Relaxed structures from a DFT study of O at the (11-21)[1-100] symmetric tilt grain boundary in hcp Ti

They can include metastable forms and reference structures, such as a clean host or a free molecule. Learned potentials proposed many of the starting structures, and made any amorphous part.

A periodic cell (OTi108), relaxed in r2SCAN with the first 18 atoms held:
109
Lattice="7.6272 4.865 0 -7.6272 4.865 0 0 0 25.0954" pbc="T T T"
Ti -5.104 5.194 0.187
Ti -0.02 5.194 0.187
Ti 5.065 5.194 0.187
Ti -1.298 2.903 0.936
Ti 3.787 2.903 0.936
Ti 1.244 7.768 0.936
Ti 0.34 0.822 1.793
Ti -2.202 5.687 1.793
Ti 2.883 5.687 1.793
Ti -0.931 3.254 23.303
Ti 4.154 3.254 23.303
Ti 1.611 8.119 23.303
Ti -0.026 0.47 24.159
Ti -2.569 5.335 24.159
Ti 2.516 5.335 24.159
Ti -3.833 2.762 24.909
Ti 1.252 2.762 24.909
Ti -1.291 7.627 24.909
Ti -4.118 3.705 2.43
Ti 0.967 3.705 2.429
Ti -1.575 8.57 2.43
Ti -4.925 6.374 3.162
Ti 0.159 6.374 3.162
Ti 5.244 6.374 3.162
Ti -1.419 4.077 3.902
Ti 3.667 4.077 3.901
Ti 1.124 8.942 3.901
Ti 0.183 1.833 4.468
Ti -2.36 6.698 4.468
Ti 2.724 6.698 4.468
Ti -3.981 4.446 5.187
Ti 1.104 4.447 5.185
Ti 6.19 4.447 5.188
Ti -2.275 2.245 5.936
Ti 2.811 2.246 5.935
Ti 0.268 7.11 5.935
Ti -6.606 4.994 6.606
Ti -1.524 4.993 6.606
Ti 3.561 4.993 6.604
Ti 0.185 2.787 7.348
Ti 2.725 7.651 7.349
Ti -2.361 7.654 7.35
Ti -3.985 5.397 8.063
Ti 1.105 5.398 8.058
Ti 6.191 5.403 8.061
Ti 0.172 8.027 8.648
Ti -2.372 3.161 8.652
Ti 2.715 3.16 8.652
Ti 1.124 0.871 9.384
Ti -1.425 5.737 9.372
Ti 3.671 5.737 9.371
Ti -4.78 3.544 10.118
Ti 0.306 3.55 10.107
Ti 5.401 3.555 10.116
Ti -1.549 1.525 10.75
Ti -4.097 6.394 10.748
Ti 0.971 6.384 10.733
Ti -2.483 4.303 11.588
Ti 2.605 4.318 11.587
Ti 0.073 9.16 11.605
Ti 1.319 2.006 12.304
Ti -1.23 6.862 12.289
Ti 3.884 6.874 12.305
Ti -5.045 4.44 12.772
Ti 0.035 4.424 12.769
Ti 5.147 4.421 12.778
Ti -1.198 1.858 13.501
Ti -3.728 6.71 13.491
Ti 1.382 6.67 13.456
Ti 2.283 3.949 14.323
Ti -2.824 3.952 14.332
Ti -0.233 8.856 14.372
Ti -0.984 6.008 14.945
Ti 1.573 1.18 14.966
Ti 4.102 6.003 14.953
O 0.653 7.217 15.298
Ti -5.256 3.415 15.71
Ti -0.165 3.359 15.714
Ti 4.904 3.376 15.705
Ti -1.107 0.753 16.434
Ti -3.615 5.638 16.413
Ti 1.47 5.621 16.361
Ti -2.732 2.996 17.037
Ti 2.366 3.003 17.05
Ti -0.191 7.874 17.075
Ti -6.168 5.228 17.743
Ti -1.075 5.203 17.75
Ti 3.997 5.233 17.758
Ti -0.249 2.571 18.49
Ti -2.779 7.447 18.489
Ti 2.302 7.467 18.5
Ti 1.516 4.713 19.142
Ti -3.553 4.719 19.152
Ti 6.603 4.715 19.175
Ti -2.72 2.057 19.905
Ti 2.366 2.055 19.906
Ti -0.187 6.924 19.911
Ti -6.178 4.293 20.627
Ti -1.086 4.293 20.62
Ti 3.994 4.291 20.62
Ti -0.155 1.667 21.201
Ti -2.698 6.531 21.198
Ti 2.384 6.526 21.191
Ti -3.657 3.955 21.93
Ti 1.431 3.957 21.931
Ti -1.114 8.823 21.942
Ti -5.394 6.148 22.665
Ti -0.31 6.149 22.665
Ti 4.772 6.149 22.662

A periodic cell (OTi108), relaxed in r2SCAN with the first 18 atoms held:
109
Lattice="7.6272 4.865 0 -7.6272 4.865 0 0 0 25.0954" pbc="T T T"
Ti -5.104 5.194 0.187
Ti -0.02 5.194 0.187
Ti 5.065 5.194 0.187
Ti -1.298 2.903 0.936
Ti 3.787 2.903 0.936
Ti 1.244 7.768 0.936
Ti 0.34 0.822 1.793
Ti -2.202 5.687 1.793
Ti 2.883 5.687 1.793
Ti -0.931 3.254 23.303
Ti 4.154 3.254 23.303
Ti 1.611 8.119 23.303
Ti -0.026 0.47 24.159
Ti -2.569 5.335 24.159
Ti 2.516 5.335 24.159
Ti -3.833 2.762 24.909
Ti 1.252 2.762 24.909
Ti -1.291 7.627 24.909
Ti 0.897 3.788 2.445
Ti -1.65 8.653 2.44
Ti -4.187 3.793 2.45
Ti -2.435 1.63 3.161
Ti -4.978 6.501 3.178
Ti 0.108 6.491 3.164
Ti -6.508 4.19 3.982
Ti -1.434 4.19 3.991
Ti 3.66 4.192 4.013
Ti 0.106 1.904 4.403
Ti -2.436 6.762 4.397
Ti 2.65 6.76 4.407
Ti 6.193 4.501 5.144
Ti -3.998 4.499 5.187
Ti 1.091 4.494 5.169
Ti -2.278 2.265 5.909
Ti 2.784 2.299 5.939
Ti 0.283 7.118 5.902
Ti -6.805 5.221 6.641
Ti -1.725 5.206 6.656
Ti 3.374 5.229 6.7
Ti 0.047 3.032 7.348
Ti -2.492 7.93 7.259
Ti 2.56 7.932 7.372
Ti 1.028 5.605 8.22
Ti 6.12 5.677 8.217
Ti -4.096 5.689 8.263
Ti -2.617 3.313 8.524
Ti -0.005 8.152 8.452
Ti 2.562 3.373 8.68
Ti 0.995 0.989 9.418
Ti -1.565 5.826 9.363
Ti 3.584 5.882 9.489
Ti 5.391 3.569 9.909
Ti 0.044 3.578 10.055
Ti -4.934 3.654 10.086
O 3.521 4.004 10.458
Ti 0.491 6.865 10.79
Ti -1.956 1.975 10.853
Ti -4.5 6.857 10.972
Ti -2.92 4.646 11.615
Ti 7.246 4.636 11.573
Ti 1.952 4.679 11.568
Ti 4.505 4.624 12.367
Ti 0.808 2.286 12.506
Ti -1.72 7.204 12.519
Ti 3.414 7.155 12.477
Ti -5.486 4.747 12.638
Ti -0.459 4.743 12.641
Ti -1.73 2.25 13.537
Ti 0.824 7.124 13.502
Ti 3.347 2.216 13.652
Ti 6.746 4.448 14.233
Ti -3.358 4.4 14.311
Ti 1.698 4.433 14.283
Ti 1.326 1.088 15.044
Ti -1.174 6 15.027
Ti 3.916 5.966 14.981
Ti -0.34 3.332 15.723
Ti 4.753 3.353 15.736
Ti 2.207 8.163 15.723
Ti 6.129 5.709 16.645
Ti -4.048 5.708 16.663
Ti 1.036 5.704 16.665
Ti -2.874 3.221 16.799
Ti 2.213 3.215 16.788
Ti -0.326 8.103 16.78
Ti 1.066 0.719 17.73
Ti -1.478 5.594 17.715
Ti 3.604 5.587 17.7
Ti -0.631 2.906 18.432
Ti 4.455 2.905 18.436
Ti 1.91 7.764 18.433
Ti -3.562 4.602 19.191
Ti 1.524 4.601 19.188
Ti 6.604 4.6 19.185
Ti -2.728 1.953 19.922
Ti 2.361 1.957 19.928
Ti -0.184 6.82 19.926
Ti -6.369 4.301 20.775
Ti -1.285 4.299 20.774
Ti 3.8 4.301 20.776
Ti -0.17 1.784 21.015
Ti -2.711 6.651 21.019
Ti 2.372 6.65 21.019
Ti -3.803 4.125 21.906
Ti 1.281 4.125 21.905
Ti 6.367 4.125 21.904
Ti 2.101 1.417 22.636
Ti -0.441 6.282 22.635
Ti 4.644 6.282 22.634

A periodic cell (Ti108), relaxed in r2SCAN with the first 18 atoms held:
108
Lattice="7.6272 4.865 0 -7.6272 4.865 0 0 0 25.0954" pbc="T T T"
Ti -5.104 5.194 0.187
Ti -0.02 5.194 0.187
Ti 5.065 5.194 0.187
Ti -1.298 2.903 0.936
Ti 3.787 2.903 0.936
Ti 1.244 7.768 0.936
Ti 0.34 0.822 1.793
Ti -2.202 5.687 1.793
Ti 2.883 5.687 1.793
Ti -0.931 3.254 23.303
Ti 4.154 3.254 23.303
Ti 1.611 8.119 23.303
Ti -0.026 0.47 24.159
Ti -2.569 5.335 24.159
Ti 2.516 5.335 24.159
Ti -3.833 2.762 24.909
Ti 1.252 2.762 24.909
Ti -1.291 7.627 24.909
Ti -4.254 3.866 2.457
Ti 0.831 3.866 2.457
Ti 5.916 3.866 2.457
Ti -2.522 1.717 3.195
Ti 2.563 1.717 3.195
Ti 0.02 6.582 3.195
Ti -6.51 4.248 4.074
Ti -1.426 4.248 4.074
Ti 3.659 4.248 4.075
Ti 0.003 1.902 4.319
Ti -2.539 6.767 4.319
Ti 2.546 6.767 4.319
Ti -3.977 4.429 5.165
Ti 1.108 4.429 5.164
Ti 6.193 4.429 5.164
Ti -2.257 2.226 5.914
Ti 2.828 2.226 5.914
Ti 0.286 7.091 5.914
Ti 0.681 0.525 6.652
Ti -1.861 5.39 6.652
Ti 3.224 5.39 6.653
Ti -0.15 3.217 7.393
Ti 4.935 3.217 7.393
Ti 2.392 8.082 7.394
Ti -4.09 5.73 8.293
Ti 0.994 5.73 8.293
Ti 6.079 5.73 8.293
Ti -2.709 3.356 8.446
Ti 2.376 3.357 8.446
Ti -0.166 8.221 8.445
Ti 0.99 0.987 9.366
Ti -1.553 5.852 9.365
Ti 3.532 5.852 9.366
Ti -4.911 3.664 10.088
Ti 0.174 3.664 10.088
Ti 5.258 3.664 10.087
Ti -2.006 2.07 10.803
Ti 3.079 2.07 10.803
Ti 0.536 6.935 10.802
Ti -2.884 4.771 11.588
Ti 2.2 4.771 11.588
Ti 7.286 4.77 11.588
Ti 0.941 2.423 12.493
Ti -1.601 7.288 12.493
Ti 3.484 7.288 12.494
Ti -5.416 4.855 12.604
Ti -0.331 4.855 12.604
Ti 4.753 4.854 12.603
Ti -1.613 2.337 13.508
Ti 3.473 2.337 13.508
Ti 0.93 7.202 13.508
Ti -3.277 4.501 14.295
Ti 1.808 4.502 14.295
Ti 6.892 4.502 14.294
Ti 1.446 1.23 15.01
Ti -1.096 6.095 15.009
Ti 3.989 6.095 15.009
Ti -0.282 3.416 15.731
Ti 4.802 3.416 15.73
Ti 2.26 8.281 15.731
Ti -1.438 0.92 16.652
Ti -3.981 5.785 16.652
Ti 1.104 5.785 16.653
Ti -2.819 3.295 16.804
Ti 2.266 3.295 16.804
Ti -0.276 8.16 16.804
Ti 1.122 0.782 17.704
Ti -1.421 5.647 17.704
Ti 3.664 5.647 17.704
Ti -0.589 2.955 18.444
Ti 4.496 2.955 18.444
Ti 1.953 7.82 18.444
Ti -3.528 4.656 19.183
Ti 1.557 4.656 19.183
Ti 6.642 4.656 19.183
Ti -2.707 1.995 19.932
Ti 2.378 1.995 19.932
Ti -0.164 6.86 19.931
Ti -6.352 4.332 20.776
Ti -1.267 4.332 20.777
Ti 3.818 4.332 20.777
Ti -0.154 1.813 21.023
Ti -2.697 6.678 21.023
Ti 2.388 6.678 21.023
Ti -3.792 4.146 21.902
Ti 1.293 4.146 21.902
Ti 6.378 4.146 21.902
Ti 2.104 1.43 22.64
Ti -0.438 6.295 22.64
Ti 4.647 6.295 22.64

A periodic cell (OTi108), relaxed in r2SCAN with the first 18 atoms held:
109
Lattice="7.6272 4.865 0 -7.6272 4.865 0 0 0 25.0954" pbc="T T T"
Ti -5.104 5.194 0.187
Ti -0.02 5.194 0.187
Ti 5.065 5.194 0.187
Ti -1.298 2.903 0.936
Ti 3.787 2.903 0.936
Ti 1.244 7.768 0.936
Ti 0.34 0.822 1.793
Ti -2.202 5.687 1.793
Ti 2.883 5.687 1.793
Ti -0.931 3.254 23.303
Ti 4.154 3.254 23.303
Ti 1.611 8.119 23.303
Ti -0.026 0.47 24.159
Ti -2.569 5.335 24.159
Ti 2.516 5.335 24.159
Ti -3.833 2.762 24.909
Ti 1.252 2.762 24.909
Ti -1.291 7.627 24.909
Ti -4.121 3.714 2.433
Ti 0.964 3.711 2.435
Ti -1.58 8.578 2.43
Ti -2.38 1.522 3.154
Ti -4.921 6.386 3.159
Ti 0.16 6.389 3.153
Ti -1.431 4.096 3.897
Ti 3.664 4.099 3.9
Ti 1.121 8.964 3.896
Ti 0.182 1.863 4.473
Ti -2.355 6.721 4.476
Ti 2.725 6.724 4.466
Ti -3.994 4.47 5.205
Ti 1.085 4.49 5.192
Ti 6.186 4.482 5.176
Ti -2.284 2.268 5.929
Ti 2.783 2.303 5.914
Ti 0.248 7.149 5.919
Ti -6.603 5.004 6.603
Ti -1.509 4.98 6.612
Ti 3.546 5.003 6.618
Ti -2.351 7.699 7.323
Ti 2.709 7.664 7.337
Ti 0.208 2.802 7.35
Ti -4.03 5.406 8.059
Ti 1.053 5.426 8.07
Ti 6.183 5.432 8.066
Ti -2.375 3.209 8.632
Ti 0.181 8.078 8.648
Ti 2.748 3.229 8.688
O -3.158 6.984 9.088
Ti 1.091 0.891 9.427
Ti 3.635 5.811 9.399
Ti -1.502 5.761 9.457
Ti -4.783 3.601 10.132
Ti 0.297 3.594 10.115
Ti 5.364 3.669 10.1
Ti -1.585 1.591 10.77
Ti -4.116 6.355 10.807
Ti 0.946 6.438 10.76
Ti 2.586 4.347 11.601
Ti 0.018 9.215 11.625
Ti -2.495 4.289 11.659
Ti 1.289 2.05 12.36
Ti -1.281 6.91 12.353
Ti 3.82 6.9 12.373
Ti 0.03 4.493 12.744
Ti -5.087 4.477 12.78
Ti 5.105 4.491 12.769
Ti -1.241 1.925 13.514
Ti -3.792 6.78 13.537
Ti 1.292 6.777 13.504
Ti 2.196 4.004 14.345
Ti -0.346 8.855 14.348
Ti -2.897 3.995 14.364
Ti 1.564 1.116 14.999
Ti -0.971 5.969 14.986
Ti 4.112 5.969 14.997
Ti -0.157 3.311 15.736
Ti 4.927 3.304 15.736
Ti 2.377 8.17 15.728
Ti -1.126 0.737 16.463
Ti -3.671 5.599 16.476
Ti 1.415 5.602 16.469
Ti -2.72 2.984 17.022
Ti 2.369 2.988 17.015
Ti -0.179 7.85 17.019
Ti -6.195 5.245 17.753
Ti -1.111 5.243 17.75
Ti 3.977 5.242 17.754
Ti -0.277 2.578 18.491
Ti -2.819 7.443 18.496
Ti 2.266 7.443 18.492
Ti -3.549 4.674 19.169
Ti 1.536 4.673 19.165
Ti 6.62 4.676 19.165
Ti -2.711 2.014 19.915
Ti 2.374 2.014 19.914
Ti -0.169 6.879 19.913
Ti -6.186 4.269 20.639
Ti -1.101 4.27 20.639
Ti 3.983 4.27 20.64
Ti -0.15 1.654 21.186
Ti -2.693 6.519 21.188
Ti 2.391 6.519 21.186
Ti -3.664 3.953 21.936
Ti 1.421 3.953 21.934
Ti -1.121 8.818 21.934
Ti -5.398 6.146 22.666
Ti -0.313 6.146 22.666
Ti 4.772 6.146 22.667

A periodic cell (OTi108), relaxed in r2SCAN with the first 18 atoms held:
109
Lattice="7.6272 4.865 0 -7.6272 4.865 0 0 0 25.0954" pbc="T T T"
Ti -5.104 5.194 0.187
Ti -0.02 5.194 0.187
Ti 5.065 5.194 0.187
Ti -1.298 2.903 0.936
Ti 3.787 2.903 0.936
Ti 1.244 7.768 0.936
Ti 0.34 0.822 1.793
Ti -2.202 5.687 1.793
Ti 2.883 5.687 1.793
Ti -0.931 3.254 23.303
Ti 4.154 3.254 23.303
Ti 1.611 8.119 23.303
Ti -0.026 0.47 24.159
Ti -2.569 5.335 24.159
Ti 2.516 5.335 24.159
Ti -3.833 2.762 24.909
Ti 1.252 2.762 24.909
Ti -1.291 7.627 24.909
Ti -4.13 3.724 2.434
Ti 0.953 3.726 2.435
Ti -1.591 8.589 2.435
Ti -2.388 1.54 3.158
Ti -4.927 6.402 3.161
Ti 0.154 6.406 3.16
Ti -1.426 4.113 3.916
Ti 3.658 4.109 3.913
Ti 1.121 8.977 3.907
Ti 0.18 1.87 4.466
Ti -2.364 6.733 4.478
Ti 2.72 6.733 4.469
Ti -3.991 4.492 5.192
Ti 1.089 4.496 5.192
Ti 6.18 4.5 5.181
Ti -2.295 2.296 5.935
Ti 2.786 2.291 5.939
Ti 0.249 7.169 5.931
Ti -6.615 5.027 6.614
Ti -1.523 5.035 6.635
Ti 3.549 5.034 6.618
Ti 0.172 2.821 7.329
Ti -2.366 7.712 7.324
Ti 2.711 7.701 7.333
Ti 1.066 5.433 8.05
Ti 6.162 5.44 8.066
Ti -3.992 5.459 8.058
Ti -2.381 3.227 8.655
Ti 2.701 3.235 8.668
Ti 0.167 8.112 8.694
Ti 1.12 0.955 9.383
Ti 3.618 5.828 9.394
Ti -1.452 5.789 9.501
Ti -4.811 3.637 10.094
Ti 0.277 3.603 10.109
Ti 5.282 3.665 10.104
O -0.644 7.464 10.495
Ti -1.586 1.54 10.76
Ti -4.116 6.386 10.777
Ti 1.042 6.371 10.787
Ti 0.033 9.172 11.529
Ti -2.531 4.27 11.611
Ti 2.609 4.27 11.596
Ti 1.269 2.011 12.335
Ti -1.303 6.835 12.337
Ti 3.795 6.867 12.331
Ti 0.003 4.469 12.737
Ti -5.106 4.446 12.764
Ti 5.087 4.485 12.781
Ti -1.248 1.908 13.499
Ti 1.287 6.749 13.536
Ti -3.822 6.769 13.517
Ti -2.901 3.994 14.331
Ti 2.179 3.988 14.333
Ti -0.356 8.836 14.292
Ti 1.549 1.097 14.99
Ti -0.981 5.953 14.989
Ti 4.098 5.968 14.99
Ti -0.17 3.296 15.723
Ti 4.915 3.292 15.717
Ti 2.367 8.164 15.725
Ti 6.5 5.582 16.438
Ti -3.676 5.585 16.463
Ti 1.416 5.587 16.469
Ti -2.723 2.973 17.007
Ti 2.361 2.974 17.006
Ti -0.182 7.841 16.998
Ti 3.979 5.229 17.749
Ti -6.196 5.234 17.754
Ti -1.112 5.231 17.751
Ti -0.282 2.565 18.478
Ti -2.823 7.43 18.482
Ti 2.263 7.432 18.483
Ti -3.554 4.665 19.161
Ti 1.533 4.663 19.163
Ti 6.614 4.665 19.155
Ti -2.714 2.011 19.91
Ti 2.372 2.009 19.909
Ti -0.17 6.875 19.904
Ti -6.185 4.264 20.634
Ti -1.099 4.265 20.633
Ti 3.986 4.264 20.633
Ti -0.152 1.649 21.179
Ti -2.693 6.514 21.182
Ti 2.39 6.514 21.183
Ti -3.662 3.949 21.934
Ti 1.424 3.948 21.935
Ti -1.12 8.814 21.932
Ti -5.397 6.142 22.663
Ti -0.312 6.142 22.663
Ti 4.773 6.142 22.664

A periodic cell (OTi108), relaxed in r2SCAN with the first 18 atoms held:
109
Lattice="7.6272 4.865 0 -7.6272 4.865 0 0 0 25.0954" pbc="T T T"
Ti -5.104 5.194 0.187
Ti -0.02 5.194 0.187
Ti 5.065 5.194 0.187
Ti -1.298 2.903 0.936
Ti 3.787 2.903 0.936
Ti 1.244 7.768 0.936
Ti 0.34 0.822 1.793
Ti -2.202 5.687 1.793
Ti 2.883 5.687 1.793
Ti -0.931 3.254 23.303
Ti 4.154 3.254 23.303
Ti 1.611 8.119 23.303
Ti -0.026 0.47 24.159
Ti -2.569 5.335 24.159
Ti 2.516 5.335 24.159
Ti -3.833 2.762 24.909
Ti 1.252 2.762 24.909
Ti -1.291 7.627 24.909
Ti -4.105 3.676 2.431
Ti 0.98 3.676 2.429
Ti -1.563 8.541 2.429
Ti -4.915 6.346 3.147
Ti 0.17 6.348 3.148
Ti 5.253 6.346 3.147
Ti -1.415 4.039 3.9
Ti 3.674 4.04 3.901
Ti 1.131 8.908 3.903
Ti 0.199 1.804 4.483
Ti -2.338 6.666 4.487
Ti 2.745 6.67 4.487
Ti -3.974 4.429 5.185
Ti 1.109 4.431 5.176
Ti 6.198 4.43 5.176
Ti -2.314 2.192 5.948
Ti 2.769 2.198 5.941
Ti 0.234 7.059 5.949
Ti -6.603 4.902 6.617
Ti -1.511 4.895 6.62
Ti 3.568 4.898 6.617
Ti 0.203 2.695 7.301
Ti -2.334 7.571 7.294
Ti 2.745 7.568 7.315
Ti -3.981 5.332 8.044
Ti 1.106 5.307 8.056
Ti 6.194 5.321 8.058
Ti -2.345 3.094 8.72
Ti 2.76 3.071 8.727
Ti 0.213 7.931 8.716
Ti 1.106 0.89 9.393
Ti -1.432 5.742 9.362
Ti 3.657 5.727 9.351
Ti 0.151 3.445 10.117
Ti 5.272 3.446 10.123
Ti -4.907 3.405 10.203
Ti -1.55 1.277 10.786
Ti -4.03 6.146 10.807
Ti 0.989 6.114 10.798
O -5.733 5.059 11.19
Ti 2.801 3.994 11.448
Ti -2.285 3.986 11.465
Ti 0.196 8.835 11.473
Ti 1.23 1.872 12.263
Ti -1.337 6.703 12.303
Ti 3.79 6.702 12.315
Ti -5.079 4.382 13.026
Ti -0.018 4.416 13.015
Ti 5.085 4.409 13.004
Ti 1.247 6.871 13.44
Ti -1.277 1.982 13.463
Ti -3.83 6.888 13.48
Ti -2.576 4.276 14.216
Ti 2.48 4.28 14.201
Ti -0.052 9.122 14.237
Ti 1.62 1.445 15.001
Ti -0.921 6.32 15.036
Ti 4.159 6.327 15.031
Ti -5.373 3.437 15.687
Ti -0.279 3.447 15.682
Ti 4.805 3.455 15.688
Ti -1.098 0.784 16.425
Ti -3.644 5.642 16.415
Ti 1.44 5.643 16.422
Ti -2.697 3.054 17.121
Ti 2.384 3.052 17.101
Ti -0.161 7.919 17.128
Ti -6.172 5.298 17.728
Ti -1.088 5.296 17.735
Ti 3.996 5.296 17.735
Ti -2.766 7.515 18.448
Ti -0.22 2.653 18.453
Ti 2.324 7.515 18.451
Ti -3.556 4.793 19.168
Ti 1.531 4.792 19.165
Ti 6.613 4.794 19.171
Ti -2.747 2.091 19.903
Ti 2.339 2.091 19.899
Ti -0.206 6.955 19.905
Ti -6.176 4.313 20.61
Ti -1.091 4.313 20.613
Ti 3.995 4.314 20.614
Ti -0.154 1.695 21.2
Ti -2.698 6.56 21.199
Ti 2.387 6.559 21.199
Ti -3.653 3.978 21.934
Ti 1.432 3.978 21.933
Ti -1.11 8.843 21.935
Ti -5.401 6.163 22.655
Ti -0.317 6.163 22.657
Ti 4.768 6.163 22.657

A periodic cell (OTi108), relaxed in r2SCAN with the first 18 atoms held:
109
Lattice="7.6272 4.865 0 -7.6272 4.865 0 0 0 25.0954" pbc="T T T"
Ti -5.104 5.194 0.187
Ti -0.02 5.194 0.187
Ti 5.065 5.194 0.187
Ti -1.298 2.903 0.936
Ti 3.787 2.903 0.936
Ti 1.244 7.768 0.936
Ti 0.34 0.822 1.793
Ti -2.202 5.687 1.793
Ti 2.883 5.687 1.793
Ti -0.931 3.254 23.303
Ti 4.154 3.254 23.303
Ti 1.611 8.119 23.303
Ti -0.026 0.47 24.159
Ti -2.569 5.335 24.159
Ti 2.516 5.335 24.159
Ti -3.833 2.762 24.909
Ti 1.252 2.762 24.909
Ti -1.291 7.627 24.909
Ti -4.094 3.665 2.429
Ti 0.991 3.664 2.428
Ti -1.552 8.529 2.427
Ti -4.908 6.331 3.146
Ti 0.176 6.331 3.143
Ti 5.261 6.331 3.142
Ti -1.404 4.024 3.896
Ti 3.68 4.024 3.898
Ti 1.139 8.888 3.895
Ti 0.214 1.787 4.484
Ti -2.329 6.653 4.484
Ti 2.754 6.651 4.486
Ti -3.962 4.411 5.183
Ti 1.121 4.41 5.181
Ti 6.209 4.413 5.176
Ti -2.304 2.168 5.938
Ti 2.784 2.171 5.947
Ti 0.236 7.038 5.938
Ti -6.587 4.87 6.617
Ti -1.509 4.867 6.62
Ti 3.583 4.869 6.623
Ti 0.219 2.676 7.295
Ti -2.321 7.545 7.291
Ti 2.758 7.542 7.296
Ti -3.979 5.284 8.082
Ti 1.1 5.293 8.055
Ti 6.204 5.292 8.059
Ti -2.333 3.05 8.712
Ti 2.755 3.074 8.704
Ti 0.218 7.93 8.711
Ti 1.128 0.833 9.373
Ti -1.423 5.673 9.366
Ti 3.646 5.685 9.381
Ti -4.913 3.398 10.116
Ti 0.181 3.41 10.097
Ti 5.29 3.461 10.096
Ti -1.537 1.219 10.824
Ti 0.978 6.071 10.813
Ti -4.054 6.047 10.865
Ti -2.28 3.959 11.422
Ti 0.254 8.861 11.43
Ti 2.785 3.977 11.48
O -3.162 7.657 11.847
Ti 1.144 1.831 12.314
Ti -1.391 6.667 12.296
Ti 3.73 6.715 12.314
Ti -5.142 4.433 13.005
Ti -0.045 4.41 12.991
Ti 5.037 4.421 13.005
Ti -1.347 1.997 13.502
Ti 1.208 6.854 13.474
Ti -3.92 6.85 13.572
Ti -2.629 4.278 14.182
Ti 2.407 4.288 14.24
Ti -0.109 9.116 14.189
Ti -1.006 6.334 15.036
Ti 4.084 6.334 15.043
Ti 1.484 1.441 15.064
Ti -5.396 3.506 15.673
Ti -0.313 3.519 15.689
Ti 4.768 3.513 15.686
Ti -1.136 0.824 16.408
Ti -3.678 5.677 16.41
Ti 1.403 5.705 16.427
Ti -2.735 3.097 17.102
Ti 2.341 3.096 17.089
Ti -0.196 7.971 17.098
Ti -6.193 5.327 17.77
Ti -1.116 5.334 17.757
Ti 3.967 5.329 17.753
Ti -0.256 2.676 18.439
Ti -2.806 7.542 18.441
Ti 2.289 7.541 18.443
Ti -3.586 4.812 19.174
Ti 1.5 4.813 19.171
Ti 6.58 4.812 19.17
Ti -2.761 2.122 19.903
Ti 2.326 2.126 19.906
Ti -0.218 6.988 19.901
Ti -6.189 4.339 20.618
Ti -1.105 4.339 20.617
Ti 3.979 4.341 20.619
Ti -0.167 1.72 21.184
Ti -2.708 6.587 21.183
Ti 2.375 6.587 21.187
Ti -3.663 4.005 21.94
Ti 1.421 4.004 21.939
Ti -1.121 8.869 21.939
Ti -5.418 6.182 22.653
Ti -0.334 6.181 22.652
Ti 4.752 6.182 22.653

A periodic cell (Ti108), relaxed in r2SCAN with the first 18 atoms held:
108
Lattice="7.6272 4.865 0 -7.6272 4.865 0 0 0 25.0954" pbc="T T T"
Ti -5.104 5.194 0.187
Ti -0.02 5.194 0.187
Ti 5.065 5.194 0.187
Ti -1.298 2.903 0.936
Ti 3.787 2.903 0.936
Ti 1.244 7.768 0.936
Ti 0.34 0.822 1.793
Ti -2.202 5.687 1.793
Ti 2.883 5.687 1.793
Ti -0.931 3.254 23.303
Ti 4.154 3.254 23.303
Ti 1.611 8.119 23.303
Ti -0.026 0.47 24.159
Ti -2.569 5.335 24.159
Ti 2.516 5.335 24.159
Ti -3.833 2.762 24.909
Ti 1.252 2.762 24.909
Ti -1.291 7.627 24.909
Ti -4.105 3.671 2.428
Ti 0.979 3.672 2.428
Ti -1.563 8.536 2.429
Ti -4.915 6.343 3.146
Ti 0.17 6.343 3.146
Ti 5.255 6.343 3.146
Ti -1.41 4.032 3.906
Ti 3.675 4.032 3.906
Ti 1.132 8.898 3.906
Ti 0.205 1.796 4.486
Ti -2.337 6.661 4.486
Ti 2.748 6.661 4.486
Ti -3.967 4.418 5.174
Ti 1.117 4.418 5.174
Ti 6.202 4.419 5.174
Ti -2.315 2.172 5.953
Ti 2.77 2.172 5.952
Ti 0.228 7.037 5.952
Ti -6.614 4.876 6.62
Ti -1.53 4.876 6.62
Ti 3.555 4.876 6.62
Ti 0.21 2.7 7.296
Ti -2.332 7.566 7.296
Ti 2.752 7.565 7.296
Ti -3.977 5.306 8.079
Ti 1.108 5.306 8.079
Ti 6.193 5.307 8.079
Ti -2.337 3.075 8.735
Ti 2.748 3.074 8.734
Ti 0.206 7.94 8.734
Ti 1.119 0.842 9.347
Ti -1.423 5.707 9.347
Ti 3.662 5.707 9.346
Ti -4.921 3.4 10.121
Ti 0.164 3.401 10.122
Ti 5.249 3.401 10.122
Ti -1.57 1.225 10.812
Ti -4.113 6.09 10.812
Ti 0.972 6.09 10.812
Ti -2.277 4.034 11.444
Ti 2.808 4.034 11.444
Ti 0.266 8.898 11.444
Ti 1.224 1.898 12.317
Ti -1.318 6.763 12.318
Ti 3.766 6.763 12.317
Ti -5.117 4.462 13.025
Ti -0.032 4.462 13.025
Ti 5.053 4.462 13.025
Ti -1.316 2.04 13.448
Ti -3.858 6.905 13.448
Ti 1.226 6.905 13.449
Ti -2.609 4.312 14.194
Ti 2.476 4.312 14.194
Ti -0.066 9.178 14.194
Ti 1.6 1.487 15.04
Ti -0.943 6.352 15.04
Ti 4.142 6.352 15.04
Ti -5.395 3.478 15.676
Ti -0.31 3.477 15.676
Ti 4.775 3.477 15.676
Ti -1.12 0.804 16.416
Ti -3.662 5.669 16.416
Ti 1.422 5.669 16.416
Ti -2.713 3.085 17.117
Ti 2.371 3.085 17.117
Ti -0.171 7.95 17.117
Ti -6.185 5.322 17.736
Ti -1.1 5.322 17.736
Ti 3.985 5.322 17.736
Ti -0.233 2.675 18.44
Ti -2.776 7.54 18.44
Ti 2.31 7.541 18.439
Ti -3.565 4.814 19.17
Ti 1.519 4.814 19.17
Ti 6.604 4.814 19.17
Ti -2.758 2.11 19.9
Ti 2.326 2.11 19.9
Ti -0.216 6.975 19.9
Ti -6.183 4.328 20.613
Ti -1.099 4.328 20.613
Ti 3.986 4.328 20.613
Ti -0.161 1.711 21.193
Ti -2.704 6.576 21.193
Ti 2.381 6.576 21.193
Ti -3.658 3.993 21.934
Ti 1.427 3.993 21.934
Ti -1.116 8.858 21.934
Ti -5.41 6.174 22.653
Ti -0.325 6.174 22.653
Ti 4.76 6.174 22.653
